Relaxed surfaces of Zr9Be8Si8PbBi (P3m1)

Miller indices refer to the conventional cell with roughly a = 3.7 Å, c = 36.2 Å. A slab's termination, or an adsorbate's site, needn't be the most stable one. Unless it was free, the lattice is the bulk crystal's, which may come from another functional.

A (0001) slab (8 Be, 1 Bi, 1 Pb, 8 Si and 9 Zr atoms), relaxed in r2SCAN with the first 19 atoms held:
27
Lattice="3.7201 0 0 -1.86 3.2217 0 0 0 48.5107" pbc="T T F"
Zr 0 0 13.368
Si 1.86 1.074 15.174
Be 0 2.148 15.185
Zr 0 0 16.989
Be 1.86 1.074 18.801
Si 0 2.148 18.804
Zr 0 0 20.615
Si 1.86 1.074 22.426
Be 0 2.148 22.429
Zr 0 0 24.241
Be 1.86 1.074 26.051
Si 0 2.148 26.054
Zr 0 0 27.865
Si 1.86 1.074 29.675
Be 0 2.148 29.678
Zr 0 0 31.491
Be 1.86 1.074 33.295
Si 0 2.148 33.306
Zr 0 0 35.112
Bi 0 2.148 7.386
Zr 0 0 9.805
Be 1.86 1.074 11.498
Si 0 2.148 11.561
Si 1.86 1.074 36.934
Be 0 2.148 36.969
Zr 0 0 38.674
Pb 1.86 1.074 41.197

A (10-15) slab (32 Be, 4 Bi, 4 Pb, 32 Si and 36 Zr atoms), relaxed in r2SCAN with the first 39 atoms held:
108
Lattice="3.7201 0 0 1.86 39.5471 0 0 0 26.8091" pbc="T T F"
Si 1.86 2.776 11.44
Si 3.72 26.455 11.418
Si 1.86 34.391 11.43
Si 3.72 10.708 11.45
Zr 3.72 0.685 11.684
Zr 1.86 8.617 11.693
Zr 1.86 24.368 11.664
Zr 3.72 32.299 11.673
Si 3.72 6.53 11.939
Si 3.72 22.282 11.909
Si 1.86 30.208 11.916
Si 3.72 38.141 11.927
Be 1.86 6.083 12.915
Be 1.86 21.801 12.87
Be 3.72 29.768 12.896
Be 1.86 37.701 12.907
Zr 1.86 11.841 13.131
Pb 3.72 14.441 13.115
Zr 1.86 27.675 13.138
Zr 3.72 35.61 13.15
Zr 3.72 3.998 13.161
Bi 1.86 17.26 13.196
Zr 3.72 19.813 13.159
Be 1.86 1.904 13.403
Be 3.72 9.861 13.424
Be 3.72 25.591 13.385
Be 1.86 33.519 13.393
Si 3.72 1.464 14.383
Si 1.86 9.395 14.392
Si 1.86 25.143 14.361
Si 3.72 33.078 14.372
Zr 3.72 7.304 14.636
Zr 3.72 23.056 14.606
Zr 1.86 30.987 14.615
Zr 3.72 38.92 14.626
Si 1.86 5.218 14.881
Si 1.86 20.97 14.851
Si 3.72 28.896 14.859
Si 1.86 36.829 14.869
Be 1.86 5.37 7.878
Be 3.72 29.091 7.866
Be 1.86 36.977 7.864
Si 3.72 4.179 8.401
Si 1.86 27.909 8.389
Si 3.72 35.804 8.389
Si 1.86 11.863 8.469
Si 1.86 7.679 8.785
Zr 3.72 9.839 8.843
Zr 3.72 25.716 8.835
Si 3.72 31.439 8.775
Zr 1.86 33.591 8.843
Si 1.86 39.357 8.786
Zr 1.86 1.968 8.852
Si 1.86 23.667 8.893
Be 3.72 23.123 9.856
Be 1.86 31.138 9.942
Be 3.72 7.394 9.955
Be 3.72 39.065 9.953
Zr 3.719 13.014 10.098
Bi 3.72 18.68 10.16
Zr 1.86 21.125 10.303
Zr 3.72 28.997 10.334
Zr 1.86 36.915 10.338
Be 3.72 3.244 10.404
Zr 1.86 5.282 10.362
Be 1.86 26.967 10.398
Be 3.72 34.869 10.397
Be 1.86 11.093 10.474
Pb 1.861 15.613 10.451
Be 3.72 20.457 15.829
Be 1.86 28.438 15.848
Be 3.72 4.785 15.905
Be 3.72 36.375 15.862
Zr 1.86 2.692 16.116
Zr 3.72 10.518 16.076
Bi 3.724 15.917 16.091
Zr 1.86 18.514 16.095
Zr 3.72 26.36 16.081
Zr 1.86 34.295 16.095
Pb 1.858 13.065 16.193
Be 1.86 8.541 16.335
Be 1.86 24.292 16.339
Be 3.72 32.223 16.347
Be 3.72 0.611 16.357
Si 3.72 8.089 17.323
Si 1.86 0.148 17.441
Zr 1.86 21.775 17.414
Si 3.72 23.816 17.409
Zr 3.72 29.71 17.42
Si 1.86 31.755 17.432
Zr 1.86 37.646 17.428
Zr 1.86 6.074 17.512
Si 3.72 19.774 17.94
Si 1.86 27.708 17.947
Si 3.72 4.048 18.01
Si 3.72 35.644 17.957
Be 1.86 19.015 18.745
Be 1.86 3.33 18.847
Zr 3.72 17.221 18.813
Zr 1.86 25.191 18.831
Be 3.72 27.023 18.798
Zr 3.72 33.129 18.843
Be 1.86 34.962 18.809
Zr 3.72 1.516 18.86
Zr 1.861 9.296 18.868
Bi 1.859 14.772 18.925
Pb 3.719 11.837 18.995
Be 3.721 7.357 19.35

A (01-14) slab (32 Be, 4 Bi, 4 Pb, 32 Si and 36 Zr atoms), relaxed in r2SCAN with the first 40 atoms held:
108
Lattice="3.7201 0 0 0 38.3479 0 0 0 26.9315" pbc="T T F"
Zr 1.86 9.157 11.329
Pb 1.86 15.434 11.37
Zr 1.86 28.27 11.351
Si 1.86 34.113 11.547
Be 0 11.252 11.722
Si 0 30.341 11.752
Zr 0 36.183 11.948
Si 0 3.675 12.145
Be 0 22.754 12.179
Si 1.86 38.252 12.35
Zr 1.86 5.746 12.546
Bi 1.86 18.611 12.517
Zr 1.86 24.86 12.568
Si 1.86 11.584 12.744
Be 1.86 30.698 12.765
Si 0 7.817 12.948
Be 0 26.932 12.968
Zr 0 13.564 13.177
Zr 0 32.768 13.167
Be 0 0.262 13.363
Be 1.86 34.837 13.569
Zr 1.86 2.331 13.765
Zr 1.86 21.515 13.761
Be 1.86 8.168 13.963
Si 1.86 27.282 13.984
Be 0 4.4 14.167
Si 0 23.52 14.186
Zr 0 10.239 14.364
Pb 0 16.517 14.404
Zr 0 29.353 14.385
Si 0 35.195 14.581
Be 1.86 12.335 14.756
Si 1.86 31.423 14.787
Zr 1.86 37.265 14.983
Si 1.86 4.758 15.179
Be 1.86 23.836 15.213
Si 0 0.986 15.385
Zr 0 6.829 15.58
Bi 0 19.694 15.551
Zr 0 25.942 15.602
Be 1.86 31.726 7.801
Zr 1.86 0.249 7.896
Be 1.86 5.993 7.868
Si 1.86 25.234 7.906
Be 0 2.058 8.039
Si 0 21.389 7.985
Zr 1.86 19.499 8.053
Zr 0 8.027 8.417
Zr 0 27.209 8.417
Si 0 32.885 8.421
Si 1.86 29.385 8.522
Pb 0 14.443 8.635
Be 1.86 9.919 8.671
Si 1.86 2.726 8.928
Be 1.86 21.863 9.018
Zr 1.86 34.997 9.009
Bi 0 17.468 9.127
Si 0 37.082 9.201
Zr 0 23.906 9.518
Zr 0 4.709 9.604
Si 0 10.551 9.56
Be 0 29.59 9.714
Si 1.86 6.734 9.91
Be 1.86 25.898 9.952
Zr 1.86 12.5 10.223
Zr 1.86 31.681 10.279
Be 1.86 37.494 10.315
Be 0 33.671 10.5
Zr 0 1.219 10.705
Zr 0 20.458 10.684
Be 0 7.091 10.947
Si 0 26.229 10.969
Be 1.86 3.303 11.093
Si 1.86 22.486 11.105
Si 0 12.597 15.837
Be 0 31.795 15.839
Si 1.86 8.873 15.964
Be 1.86 28.008 15.983
Zr 1.86 14.609 16.236
Zr 1.86 33.879 16.226
Be 1.86 1.428 16.431
Be 0 35.953 16.617
Zr 0 3.418 16.653
Zr 0 22.558 16.723
Be 0 9.202 16.981
Si 0 28.364 17.019
Be 1.86 5.509 17.217
Zr 1.86 30.389 17.325
Zr 1.86 11.196 17.424
Si 1.86 24.539 17.375
Pb 1.86 17.685 17.46
Si 1.86 36.364 17.73
Zr 0 0.102 17.922
Be 0 13.251 17.922
Si 0 32.37 18.005
Be 0 25.164 18.274
Si 0 5.714 18.409
Si 1.86 2.213 18.511
Zr 1.86 7.889 18.513
Bi 1.86 20.759 18.46
Zr 1.86 27.067 18.507
Zr 0 15.662 18.775
Si 1.86 13.776 18.924
Be 1.86 33.038 18.893
Si 0 9.863 19.028
Zr 0 34.848 19.035
Be 0 3.372 19.13
Be 0 29.114 19.061

A (10-13) slab (32 Be, 4 Bi, 4 Pb, 32 Si and 36 Zr atoms), relaxed in r2SCAN with the first 42 atoms held:
108
Lattice="3.7201 0 0 1.86 37.3886 0 0 0 27.3491" pbc="T T F"
Be 1.86 1.644 11.45
Zr 1.86 18.458 11.502
Be 1.86 35.251 11.549
Zr 3.72 7.171 11.817
Si 3.72 23.911 11.85
Si 1.86 27.695 11.751
Bi 3.72 15.943 11.941
Zr 3.72 33.225 12.119
Pb 1.86 13.147 12.304
Si 1.86 5.149 12.387
Zr 1.86 21.889 12.42
Si 3.72 1.364 12.486
Zr 3.72 10.581 12.729
Be 1.86 31.197 12.688
Be 3.72 27.415 12.787
Si 3.72 19.867 12.991
Zr 3.72 36.725 13.055
Be 1.86 8.673 13.33
Be 3.72 4.861 13.422
Zr 1.86 25.386 13.356
Si 1.86 34.699 13.625
Si 3.72 30.917 13.724
Be 3.72 23.367 13.927
Zr 1.86 2.84 13.993
Be 1.86 19.543 14.016
Zr 1.86 28.889 14.294
Si 3.72 8.365 14.36
Be 3.72 0.811 14.562
Zr 3.72 17.626 14.614
Be 3.72 34.419 14.661
Zr 1.86 6.338 14.929
Si 3.72 26.863 14.863
Si 1.86 23.078 14.962
Bi 1.86 15.11 15.053
Zr 1.86 32.392 15.231
Pb 3.72 12.314 15.416
Si 3.72 4.316 15.5
Zr 3.72 21.056 15.532
Si 1.86 0.531 15.598
Zr 1.86 9.748 15.842
Be 3.72 30.364 15.8
Be 1.86 26.582 15.899
Si 3.719 32.524 7.504
Be 1.859 21.209 7.763
Be 3.72 25.994 7.9
Zr 1.86 4.393 7.982
Si 3.72 9.983 8.152
Zr 1.86 30.553 8.172
Be 3.72 2.609 8.274
Si 3.72 28.393 8.443
Be 3.72 36.145 8.396
Zr 3.719 19.316 8.547
Bi 1.858 16.904 8.647
Si 1.86 24.906 8.608
Zr 1.86 8.073 8.807
Zr 1.86 33.986 9.009
Si 3.72 6.002 9.148
Si 1.86 2.019 9.225
Zr 3.72 22.772 9.323
Pb 3.722 13.97 9.473
Zr 1.86 11.322 9.626
Be 1.86 28.268 9.645
Be 3.72 32.008 9.591
Si 1.86 20.781 9.874
Zr 3.72 0.1 10.039
Be 1.86 5.693 10.297
Be 3.72 9.498 10.256
Zr 3.72 26.229 10.383
Si 3.72 35.479 10.472
Si 1.86 31.736 10.627
Be 1.86 24.24 10.737
Zr 3.72 3.675 10.863
Be 3.72 20.416 10.926
Zr 3.72 29.693 11.158
Si 1.86 9.188 11.271
Si 1.86 19.031 16.082
Zr 1.86 35.924 16.193
Be 3.72 7.802 16.419
Zr 3.72 24.551 16.486
Be 1.86 3.995 16.613
Si 3.72 33.879 16.723
Si 1.86 30.136 16.877
Zr 3.72 2.001 16.967
Be 3.72 18.702 17.091
Be 1.86 22.536 17.053
Zr 3.72 28.125 17.309
Si 1.861 7.47 17.468
Be 3.721 37.348 17.703
Zr 1.86 16.875 17.755
Be 1.86 33.608 17.759
Bi 3.717 14.271 17.904
Zr 3.721 5.474 18.028
Si 1.86 26.207 18.125
Si 3.72 22.223 18.198
Zr 3.72 31.629 18.341
Pb 1.867 11.476 18.513
Zr 1.86 20.153 18.539
Si 1.86 3.333 18.739
Zr 3.721 8.947 18.793
Si 1.86 37.226 18.906
Be 1.86 29.467 18.952
Be 3.72 25.616 19.076
Si 3.72 18.254 19.205
Zr 3.72 35.065 19.176
Be 3.72 2.24 19.448
Zr 1.859 23.833 19.37
Be 1.861 7.125 19.596
Si 1.861 33.094 19.846

A (10-15) slab (32 Be, 4 Bi, 4 Pb, 32 Si and 36 Zr atoms), relaxed in r2SCAN with the first 39 atoms held:
108
Lattice="3.7201 0 0 1.86 39.5471 0 0 0 26.801" pbc="T T F"
Si 1.86 2.776 11.432
Si 3.72 10.708 11.442
Si 3.72 26.455 11.41
Si 1.86 34.391 11.422
Zr 3.72 0.685 11.676
Zr 1.86 8.617 11.685
Zr 1.86 24.368 11.655
Zr 3.72 32.299 11.665
Si 3.72 6.53 11.931
Si 3.72 22.282 11.901
Si 1.86 30.208 11.908
Si 3.72 38.141 11.919
Be 1.86 6.083 12.907
Be 1.86 21.801 12.862
Be 3.72 29.768 12.888
Be 1.86 37.701 12.898
Zr 1.86 11.841 13.123
Pb 3.72 14.441 13.107
Zr 1.86 27.675 13.13
Zr 3.72 35.61 13.142
Zr 3.72 3.998 13.153
Bi 1.86 17.26 13.188
Zr 3.72 19.813 13.151
Be 1.86 1.904 13.395
Be 3.72 9.861 13.416
Be 3.72 25.591 13.376
Be 1.86 33.519 13.385
Si 3.72 1.464 14.375
Si 1.86 9.395 14.384
Si 1.86 25.143 14.352
Si 3.72 33.078 14.364
Zr 3.72 7.304 14.628
Zr 3.72 23.056 14.598
Zr 1.86 30.987 14.607
Zr 3.72 38.92 14.618
Si 1.86 20.97 14.843
Si 1.86 5.218 14.873
Si 3.72 28.896 14.85
Si 1.86 36.829 14.861
Be 1.86 5.374 7.87
Be 1.86 37.041 7.873
Si 3.72 4.184 8.394
Si 3.72 35.869 8.403
Si 1.86 11.863 8.46
Si 1.86 27.741 8.461
Zr 1.86 1.982 8.842
Si 1.86 7.68 8.777
Zr 3.72 9.84 8.835
Zr 3.72 25.718 8.813
Zr 1.86 33.671 8.831
Si 1.86 39.382 8.78
Si 1.86 23.645 8.887
Si 3.72 31.675 8.883
Be 1.86 31.085 9.834
Be 3.72 7.397 9.948
Be 3.72 23.107 9.851
Be 3.72 39.075 9.946
Zr 3.719 13.014 10.089
Bi 3.72 18.674 10.143
Zr 3.72 28.954 10.168
Zr 1.86 21.118 10.302
Zr 1.86 36.934 10.34
Be 3.72 3.25 10.399
Zr 1.86 5.284 10.354
Pb 1.86 15.612 10.44
Be 1.86 26.911 10.448
Be 3.72 34.911 10.407
Be 1.86 11.094 10.467
Be 3.72 4.784 15.897
Be 3.72 20.493 15.86
Be 1.86 28.42 15.858
Be 3.72 36.37 15.852
Zr 1.86 2.691 16.109
Zr 3.72 10.516 16.07
Bi 3.723 15.93 16.069
Zr 1.86 18.541 16.126
Zr 3.72 26.368 16.068
Zr 1.86 34.288 16.085
Pb 1.858 13.057 16.184
Be 1.86 8.539 16.326
Be 1.86 24.298 16.301
Be 3.72 32.204 16.337
Be 3.72 0.608 16.35
Si 3.72 8.087 17.315
Si 3.72 23.856 17.299
Si 1.86 0.144 17.436
Zr 3.72 29.689 17.421
Si 1.86 31.734 17.416
Zr 1.86 37.64 17.419
Zr 1.86 6.073 17.505
Zr 1.86 21.822 17.456
Si 3.72 35.634 17.948
Si 3.72 4.047 18.002
Si 3.721 19.812 18.002
Si 1.86 27.64 17.956
Be 1.86 3.329 18.839
Zr 3.721 17.233 18.8
Be 1.861 19.015 18.79
Be 3.72 26.919 18.776
Zr 3.72 33.113 18.832
Be 1.86 34.946 18.798
Zr 3.72 1.514 18.852
Zr 1.86 9.298 18.854
Bi 1.861 14.78 18.894
Zr 1.86 25.021 18.895
Pb 3.717 11.843 18.999
Be 3.72 7.359 19.344
Be 3.72 22.967 19.279

A (10-11) slab (32 Be, 4 Bi, 4 Pb, 32 Si and 36 Zr atoms), relaxed in r2SCAN with the first 46 atoms held:
108
Lattice="3.7201 0 0 1.86 36.2611 0 0 0 29.0263" pbc="T T F"
Be 1.86 11.995 11.899
Zr 3.72 24.573 11.943
Be 3.72 1.04 12
Si 3.72 4.65 12.322
Zr 3.72 28.179 12.265
Bi 1.86 18.633 12.492
Be 3.72 8.256 12.644
Zr 3.72 31.791 12.587
Si 1.86 22.679 12.852
Zr 3.72 35.403 12.909
Si 3.72 11.869 12.966
Zr 1.86 2.751 13.231
Be 1.86 26.288 13.174
Pb 3.72 15.941 13.33
Si 1.86 29.892 13.496
Zr 1.86 6.363 13.553
Be 1.86 33.503 13.818
Zr 1.86 9.97 13.875
Be 3.72 22.536 13.918
Si 3.72 0.852 14.14
Zr 1.86 13.486 14.189
Si 3.72 26.181 14.243
Be 3.72 4.462 14.462
Be 3.72 29.794 14.565
Si 3.72 8.076 14.784
Zr 1.86 20.75 14.837
Si 3.72 33.404 14.887
Be 3.72 11.709 15.108
Be 1.86 0.754 15.209
Zr 1.86 24.287 15.152
Si 1.86 4.364 15.531
Zr 1.86 27.893 15.474
Bi 3.72 18.347 15.7
Zr 1.86 31.505 15.796
Be 1.86 7.97 15.853
Si 3.72 22.393 16.061
Zr 1.86 35.116 16.118
Si 1.86 11.582 16.175
Zr 3.72 2.465 16.44
Be 3.72 26.002 16.383
Pb 1.86 15.654 16.538
Si 3.72 29.606 16.705
Zr 3.72 6.077 16.762
Be 3.72 33.217 17.027
Zr 3.72 9.684 17.084
Be 1.86 22.25 17.127
Be 3.72 23.141 7.428
Si 3.72 26.807 7.816
Be 3.72 30.376 8.061
Zr 1.86 21.409 8.534
Si 3.72 33.988 8.458
Be 1.86 1.331 8.705
Zr 1.86 24.961 8.738
Bi 3.72 19.034 9.035
Si 1.86 4.931 9.101
Zr 1.86 28.453 9.076
Be 1.86 8.612 9.36
Zr 1.86 32.122 9.394
Si 3.72 23.084 9.6
Si 1.86 12.058 9.736
Zr 1.86 35.653 9.714
Zr 3.72 3.071 10.039
Be 3.72 26.597 9.968
Si 3.72 30.199 10.236
Zr 3.72 6.601 10.352
Pb 1.86 16.247 10.416
Be 3.72 33.794 10.608
Zr 3.72 10.248 10.716
Be 1.86 22.887 10.709
Si 1.86 1.141 10.88
Zr 3.72 13.647 10.909
Si 1.86 26.484 11.04
Be 1.86 4.744 11.25
Be 1.86 30.092 11.348
Si 1.86 8.336 11.533
Zr 3.72 21.069 11.537
Si 1.86 33.693 11.681
Si 1.86 0.564 17.347
Zr 3.72 13.156 17.452
Si 1.86 25.92 17.495
Be 1.86 4.167 17.68
Be 1.86 29.513 17.778
Si 1.86 7.777 17.989
Zr 3.72 20.589 18.139
Si 1.86 33.117 18.147
Be 1.86 11.361 18.311
Zr 3.72 24.006 18.307
Be 3.72 0.466 18.42
Bi 1.86 18.027 18.654
Zr 3.72 27.656 18.678
Si 3.72 4.063 18.792
Zr 3.72 31.187 18.985
Be 3.72 7.67 19.061
Si 1.86 22.206 19.291
Zr 3.72 34.866 19.314
Si 3.72 11.201 19.411
Zr 1.86 2.138 19.634
Pb 3.72 15.37 19.748
Be 1.86 25.635 19.665
Si 1.86 29.328 19.927
Zr 1.86 5.814 19.953
Zr 1.86 9.321 20.286
Be 1.86 32.921 20.322
Zr 1.86 12.909 20.447
Si 3.72 0.271 20.57
Be 3.72 3.882 20.967
Si 3.72 7.472 21.211
Be 3.72 11.288 21.583

A (10-10) slab (32 Be, 4 Bi, 4 Pb, 32 Si and 36 Zr atoms), relaxed in r2SCAN with the first 36 atoms held:
108
Lattice="3.7201 0 0 0 36.1177 0 0 0 26.8128" pbc="T T F"
Zr 0 0 11.796
Zr 0 3.624 11.796
Zr 0 7.251 11.796
Zr 0 10.872 11.796
Zr 0 14.402 11.796
Zr 0 21.694 11.796
Zr 0 25.245 11.796
Zr 0 28.866 11.796
Zr 0 32.492 11.796
Si 1.86 1.814 12.869
Be 1.86 5.438 12.869
Si 1.86 9.066 12.869
Be 1.86 12.714 12.869
Bi 1.86 19.377 12.869
Si 1.86 23.44 12.869
Be 1.86 27.063 12.869
Si 1.86 30.682 12.869
Be 1.86 34.306 12.869
Be 0 1.811 13.943
Si 0 5.435 13.943
Be 0 9.055 13.943
Si 0 12.682 13.943
Pb 0 16.77 13.943
Be 0 23.392 13.943
Si 0 27.051 13.943
Be 0 30.678 13.943
Si 0 34.303 13.943
Zr 1.86 0 15.017
Zr 1.86 3.624 15.017
Zr 1.86 7.251 15.017
Zr 1.86 10.872 15.017
Zr 1.86 14.402 15.017
Zr 1.86 21.694 15.017
Zr 1.86 25.245 15.017
Zr 1.86 28.866 15.017
Zr 1.86 32.492 15.017
Be 0 1.809 7.409
Be 0 9.111 7.419
Be 0 23.499 7.449
Be 0 30.685 7.411
Si 0 5.42 7.484
Si 0 12.504 7.473
Si 0 27.082 7.496
Si 0 34.307 7.487
Pb 0 16.65 8.364
Zr 1.86 14.18 8.486
Zr 1.86 3.655 8.587
Zr 1.86 7.191 8.582
Zr 1.86 10.826 8.635
Zr 1.86 21.85 8.618
Zr 1.86 25.342 8.604
Zr 1.86 28.845 8.586
Zr 1.86 32.535 8.59
Zr 1.86 36.08 8.585
Bi 0 19.612 9.071
Si 0 1.808 9.592
Be 0 5.427 9.644
Si 0 9.011 9.611
Be 0 12.622 9.646
Si 0 23.537 9.618
Si 0 30.691 9.593
Be 0 34.309 9.646
Be 0 27.087 9.656
Be 1.86 1.811 10.71
Si 1.86 5.431 10.723
Be 1.86 9.026 10.722
Si 1.86 12.657 10.725
Be 1.86 23.422 10.732
Si 1.86 27.077 10.733
Be 1.86 30.687 10.711
Si 1.86 34.307 10.724
Pb 1.86 16.779 11.029
Si 0 1.81 16.09
Be 0 5.429 16.1
Si 0 9.044 16.083
Be 0 12.669 16.081
Bi 0 19.364 16.081
Si 0 23.462 16.084
Be 0 27.098 16.089
Si 0 30.685 16.09
Be 0 34.307 16.102
Be 1.86 1.811 17.167
Si 1.86 5.424 17.218
Be 1.86 9.032 17.162
Si 1.86 12.57 17.188
Be 1.86 23.479 17.161
Si 1.86 27.108 17.201
Be 1.86 30.692 17.169
Si 1.86 34.31 17.22
Zr 0 0.037 18.228
Zr 0 3.584 18.224
Zr 0 7.269 18.222
Zr 0 10.775 18.223
Zr 0 14.255 18.157
Pb 1.86 16.543 18.24
Zr 0 25.297 18.159
Zr 0 28.926 18.235
Zr 0 32.463 18.222
Zr 0 21.91 18.336
Bi 1.86 19.504 18.838
Si 1.86 1.809 19.326
Si 1.86 9.027 19.324
Si 1.86 23.631 19.33
Si 1.86 30.699 19.328
Be 1.86 5.433 19.402
Be 1.86 12.673 19.366
Be 1.86 26.99 19.393
Be 1.86 34.301 19.403

A (01-11) slab (32 Be, 4 Bi, 4 Pb, 32 Si and 36 Zr atoms), relaxed in r2SCAN with the first 52 atoms held:
108
Lattice="3.7201 0 0 -1.86 36.2611 0 0 0 29.7434" pbc="T T F"
Be 1.86 27.624 11.934
Be 1.86 2.281 12.038
Zr 0 14.918 11.989
Zr 0 11.401 12.303
Si 1.86 24.015 12.256
Si 0 34.931 12.36
Zr 0 7.795 12.624
Bi 1.86 19.969 12.617
Be 0 31.32 12.682
Zr 0 4.182 12.947
Si 0 27.707 13.004
Be 1.86 13.331 13.209
Zr 0 0.573 13.269
Be 0 24.063 13.33
Si 1.86 9.698 13.533
Zr 1.86 33.223 13.591
Be 1.86 6.084 13.855
Pb 0 17.467 13.918
Zr 1.86 29.611 13.913
Si 1.86 2.474 14.177
Zr 1.86 26.004 14.235
Si 0 13.395 14.281
Be 0 35.125 14.499
Be 0 9.782 14.603
Zr 1.86 22.467 14.55
Si 0 31.514 14.821
Si 0 6.177 14.925
Be 0 27.91 15.143
Be 0 2.567 15.247
Zr 1.86 15.204 15.198
Zr 1.86 11.687 15.512
Si 0 24.301 15.465
Si 1.86 35.217 15.569
Zr 1.86 8.081 15.833
Bi 0 20.255 15.826
Be 1.86 31.606 15.891
Zr 1.86 4.469 16.156
Si 1.86 27.993 16.213
Be 0 13.617 16.418
Zr 1.86 0.859 16.477
Be 1.86 24.349 16.538
Si 0 9.984 16.742
Zr 0 33.509 16.8
Be 0 6.371 17.064
Pb 1.86 17.754 17.127
Zr 0 29.897 17.122
Si 0 2.761 17.386
Zr 0 26.29 17.443
Si 1.86 13.682 17.49
Be 1.86 35.411 17.708
Be 1.86 10.069 17.812
Zr 0 22.753 17.759
Si 0 12.517 7.834
Be 0 9.356 8.092
Pb 0 16.821 8.432
Si 0 5.58 8.492
Zr 1.86 14.31 8.639
Be 0 1.994 8.744
Si 1.86 34.641 9.14
Zr 1.86 11.041 9.211
Zr 1.86 7.442 9.415
Be 1.86 31.022 9.388
Zr 1.86 3.923 9.756
Si 1.86 27.409 9.791
Be 0 12.92 9.997
Zr 1.86 0.247 10.076
Be 1.86 23.643 10.111
Si 0 9.329 10.302
Zr 0 32.971 10.395
Be 0 5.778 10.642
Zr 0 29.284 10.721
Si 0 2.174 10.919
Pb 1.86 17.228 10.863
Si 1.86 13.096 11.071
Zr 0 25.75 11.053
Be 1.86 34.835 11.288
Be 1.86 9.448 11.407
Zr 0 22.196 11.487
Si 1.86 31.22 11.561
Si 1.86 5.887 11.716
Si 1.86 31.803 18.032
Si 1.86 6.469 18.184
Zr 0 15.471 18.283
Be 1.86 28.253 18.334
Be 1.86 2.857 18.458
Zr 0 11.938 18.693
Si 1.86 24.595 18.68
Si 0 35.519 18.825
Bi 1.86 20.513 18.874
Zr 0 8.407 19.024
Be 0 31.916 19.105
Zr 0 4.72 19.351
Si 0 28.378 19.445
Be 1.86 14.059 19.641
Zr 0 1.183 19.672
Be 0 24.794 19.758
Si 1.86 10.282 19.955
Zr 1.86 33.77 19.986
Zr 1.86 30.259 20.342
Be 1.86 6.671 20.357
Zr 1.86 26.667 20.494
Si 1.86 3.051 20.607
Be 0 35.692 21.002
Zr 1.86 23.431 21.17
Bi 0 20.979 21.311
Si 0 32.118 21.256
Be 0 28.255 21.66
Si 0 25.261 21.923

A (10-14) slab (32 Be, 4 Bi, 4 Pb, 32 Si and 36 Zr atoms), relaxed in r2SCAN with the first 41 atoms held:
108
Lattice="3.7201 0 0 0 38.3479 0 0 0 26.9418" pbc="T T F"
Si 0 4.397 11.349
Be 0 23.475 11.315
Be 1.86 27.293 11.537
Si 1.86 8.178 11.558
Zr 1.86 2.331 11.752
Zr 1.86 21.515 11.756
Si 1.86 34.835 11.947
Bi 0 18.972 11.989
Pb 1.86 16.156 12.124
Si 0 0.265 12.155
Zr 0 13.564 12.34
Zr 0 32.768 12.35
Si 0 26.921 12.545
Be 0 7.807 12.566
Be 1.86 11.613 12.784
Si 1.86 30.702 12.753
Zr 1.86 24.86 12.949
Zr 1.86 5.746 12.971
Be 1.86 38.249 13.166
Be 0 3.678 13.373
Si 0 22.798 13.354
Zr 0 36.183 13.569
Si 0 11.223 13.785
Be 0 30.338 13.764
Be 1.86 34.116 13.971
Zr 1.86 9.157 14.188
Zr 1.86 28.27 14.166
Be 1.86 22.393 14.349
Si 1.86 3.314 14.384
Si 0 7.095 14.592
Be 0 26.211 14.571
Zr 0 1.248 14.786
Zr 0 20.433 14.79
Bi 1.86 17.89 15.023
Si 0 33.752 14.982
Pb 0 15.073 15.158
Si 1.86 37.53 15.189
Zr 1.86 12.482 15.374
Zr 1.86 31.685 15.385
Be 1.86 6.724 15.6
Si 1.86 25.839 15.579
Si 0 13.318 7.727
Be 0 32.501 7.672
Zr 0 38.241 7.696
Be 1.86 36.437 7.84
Zr 1.86 11.322 8.224
Zr 1.86 30.468 8.224
Si 1.86 5.474 8.321
Be 1.86 24.553 8.26
Si 0 9.329 8.434
Be 0 28.594 8.465
Si 0 35.772 8.734
Zr 0 3.528 8.811
Bi 1.86 20.166 8.805
Zr 0 22.581 8.865
Si 1.86 1.413 8.996
Zr 1.86 14.534 9.307
Si 1.86 27.914 9.34
Be 1.86 8.845 9.433
Pb 0 17.176 9.374
Zr 1.86 33.788 9.41
Si 0 31.762 9.715
Be 0 12.659 9.78
Zr 0 6.794 9.932
Zr 0 25.902 9.996
Be 0 0.999 10.115
Si 1.86 23.904 10.315
Be 1.86 4.794 10.365
Zr 1.86 37.277 10.509
Si 1.86 12.272 10.771
Be 1.86 31.408 10.75
Be 0 35.201 10.896
Zr 0 29.339 11.138
Zr 0 10.221 11.17
Be 0 10.517 15.793
Si 0 29.625 15.767
Zr 0 4.654 16.015
Zr 0 23.795 15.971
Be 0 37.112 16.267
Be 1.86 2.567 16.39
Si 1.86 21.734 16.367
Zr 1.86 35.098 16.457
Si 1.86 10.127 16.807
Be 1.86 29.277 16.773
Be 0 32.993 17.023
Zr 0 8.12 17.151
Zr 0 27.257 17.212
Si 0 2.176 17.427
Be 0 21.334 17.353
Be 1.86 25.188 17.711
Zr 1.86 0.114 17.797
Si 1.86 6.086 17.793
Bi 0 16.856 17.784
Zr 1.86 19.453 17.871
Zr 0 11.473 18.25
Pb 1.86 14.02 18.163
Si 1.86 32.775 18.209
Zr 0 30.601 18.317
Si 0 36.27 18.327
Be 0 5.406 18.668
Si 0 24.685 18.698
Si 1.86 28.615 18.814
Zr 1.86 3.522 18.907
Be 1.86 9.579 18.892
Zr 1.86 22.697 18.911
Be 1.86 35.128 18.947
Si 0 20.715 19.42
Be 0 1.546 19.502
